Relaxed structures: P63/mmc Tl(10-10) on Fm-3m YP(100)

5 cells of Tl(10-10) on 6 of YP(100), with [2-423] along [01-3]; the film is strained by +2.5% and −2.8% in the plane and +0.1% along its normal. The learned potential PET-MAD placed the film on the substrate, for up to three pairs of terminations. DFT then relaxed up to 6 Å on each side of the interface, with the rest of the substrate held and the rest of the film rigid, and the same atoms of each slab alone.

The interface (P30Tl40Y30), relaxed in r2SCAN+rVV10:
100
Lattice="4.009 8.018 0 -8.018 8.018 0 0 0 38.4" pbc="T T F"
P -2.004 2.008 7.251
P -6.013 6.017 7.251
P -2.004 6.017 7.251
P 2.005 6.017 7.251
P -6.013 10.026 7.251
P -2.004 10.026 7.251
Y -0.001 0.004 7.37
Y -4.01 4.013 7.37
Y 0 4.013 7.37
Y -4.01 8.022 7.37
Y -0.001 8.022 7.37
Y -4.01 12.031 7.37
Y -2.005 2.006 10.097
P -0.003 4.011 10.124
Y -6.014 6.015 10.097
Y -2.005 6.015 10.097
Y 2.004 6.015 10.097
P -4.012 8.02 10.124
P -0.003 8.02 10.124
P 4.006 8.02 10.124
Y -6.014 10.024 10.097
Y -2.005 10.024 10.097
P -4.012 12.029 10.124
P -0.003 12.029 10.124
Y 0 0 12.942
P -2.005 2.005 12.942
Y -4.009 4.009 12.942
Y 0 4.009 12.942
P -6.013 6.013 12.942
P -2.005 6.013 12.942
P 2.004 6.013 12.942
Y -4.009 8.018 12.942
Y 0 8.018 12.942
P -6.013 10.023 12.942
P -2.005 10.023 12.942
Y -4.009 12.027 12.942
P -0.003 4.004 15.786
Y -6.015 6.014 15.769
Y -2.002 6.006 15.763
Y 1.998 6.015 15.765
P -4.011 8.014 15.774
P -0.002 8.017 15.778
P 4.008 8.017 15.774
Y -6.008 10.018 15.766
Y -2.009 10.026 15.753
Y 2 10.018 15.772
P -4.01 12.028 15.788
P 0 12.025 15.765
Y -0.004 0.007 18.535
Y 0.002 3.995 18.548
Y -4.002 8.001 18.532
Y -0.008 8.022 18.541
Y -0.008 12.025 18.51
P -6.009 6.013 18.641
P -2.002 6.019 18.634
P 2.013 6.004 18.615
P -6.022 10.031 18.63
P -2.014 10.012 18.59
Y -4.015 12.037 18.556
P 1.994 10.017 18.66
Tl 0.842 6.154 21.349
Tl -2.402 4.688 21.365
Tl -4.987 9.445 21.394
Tl -1.704 10.854 21.357
Tl -5.332 6.123 21.613
Tl 1.245 9.445 21.687
Tl -4.066 15.744 21.735
Tl -2.063 7.779 22.023
Tl 0.323 2.99 22.105
Tl -4.439 12.548 22.189
Tl -0.094 11.778 24.204
Tl -0.934 5.391 24.298
Tl 2.278 6.958 24.308
Tl -6.458 8.546 24.314
Tl -3.264 10.124 24.317
Tl -1.293 2.162 25.077
Tl -3.708 6.936 25.088
Tl -0.434 8.602 25.084
Tl -6.109 11.765 25.12
Tl -2.873 13.366 25.092
Tl -2.557 4.517 27.137
Tl 0.65 6.121 27.137
Tl 3.857 7.725 27.137
Tl -4.963 9.328 27.137
Tl -1.755 10.932 27.137
Tl 0.248 2.911 28.033
Tl -5.365 6.119 28.033
Tl -2.158 7.722 28.033
Tl 1.05 9.326 28.033
Tl -4.563 12.533 28.033
Tl -0.965 5.309 30.16
Tl 2.242 6.913 30.16
Tl -6.578 8.517 30.16
Tl -3.371 10.12 30.16
Tl -0.163 11.724 30.16
Tl -1.355 2.105 31.055
Tl 1.852 3.709 31.055
Tl -3.761 6.916 31.055
Tl -0.554 8.52 31.055
Tl -2.959 13.331 31.055

The strained slab of P63/mmc Tl(10-10) alone (Tl40), relaxed in r2SCAN+rVV10:
40
Lattice="4.009 8.018 0 -8.018 8.018 0 0 0 23.04" pbc="T T F"
Tl -2.116 4.75 6.699
Tl 1.093 6.349 6.699
Tl -7.725 7.95 6.699
Tl -4.519 9.557 6.7
Tl -1.313 11.164 6.699
Tl 0.711 3.145 7.587
Tl -4.898 6.356 7.591
Tl -1.688 7.96 7.588
Tl 1.518 9.562 7.586
Tl -4.099 12.767 7.59
Tl -3.841 3.876 9.663
Tl -0.633 5.481 9.662
Tl 2.575 7.085 9.663
Tl -6.246 8.689 9.664
Tl -3.039 10.291 9.665
Tl -0.997 2.302 10.526
Tl -3.4 7.112 10.525
Tl -0.193 8.715 10.525
Tl -5.809 11.924 10.525
Tl -2.6 13.527 10.525
Tl -2.593 4.512 12.569
Tl 0.615 6.115 12.569
Tl 3.822 7.719 12.569
Tl -4.998 9.323 12.569
Tl -1.791 10.926 12.569
Tl 0.213 2.906 13.465
Tl -5.4 6.113 13.465
Tl -2.193 7.716 13.465
Tl 1.014 9.32 13.465
Tl -4.598 12.527 13.465
Tl -1 5.304 15.592
Tl 2.207 6.907 15.592
Tl -6.613 8.511 15.592
Tl -3.406 10.115 15.592
Tl -0.199 11.718 15.592
Tl -1.391 2.1 16.487
Tl 1.816 3.703 16.487
Tl -3.796 6.911 16.487
Tl -0.589 8.514 16.487
Tl -2.994 13.325 16.487
